Relaxed crystal structures

La5Si4 (Pnma), relaxed in r2SCAN:
{"group": "Pnma", "cell": {"a": 8.079, "b": 15.471, "c": 8.161}, "sites": [["La", "4c", 0.2794, 0.25, 0.0023], ["La", "8d", 0.1129, 0.1129, 0.3386], ["La", "8d", 0.9717, 0.1028, 0.8192], ["Si", "4c", 0.8989, 0.25, 0.097], ["Si", "4c", 0.1844, 0.25, 0.6211], ["Si", "8d", 0.2262, 0.9538, 0.5286]]}

Ac5Si4 (Pnma), relaxed in r2SCAN:
{"group": "Pnma", "cell": {"a": 8.399, "b": 16.137, "c": 8.468}, "sites": [["Ac", "4c", 0.2734, 0.25, 0.0021], ["Ac", "8d", 0.1116, 0.1124, 0.3412], ["Ac", "8d", 0.966, 0.1035, 0.8214], ["Si", "4c", 0.8932, 0.25, 0.0946], ["Si", "4c", 0.1808, 0.25, 0.6203], ["Si", "8d", 0.2288, 0.9529, 0.5273]]}

Ce5Sn4 (P63/mcm), relaxed in r2SCAN:
{"group": "P6_3/mcm", "cell": {"a": 9.73, "c": 6.582}, "sites": [["Ce", "4d", "1/3", "2/3", 0], ["Ce", "6g", 0.2769, 0, 0.25], ["Sn", "6g", 0.6226, 0, 0.25], ["Sn", "2b", 0, 0, 0]]}

La5Si4 (P41212), relaxed in PBEsol:
{"group": "P4_12_12", "cell": {"a": 7.951, "c": 15.308}, "sites": [["La", "8b", 0.3778, 0.0116, 0.4487], ["La", "8b", 0.1257, 0.981, 0.8764], ["La", "4a", 0.3073, 0.3073, 0], ["Si", "8b", 0.2903, 0.921, 0.0593], ["Si", "8b", 0.6961, 0.3304, 0.0472]]}
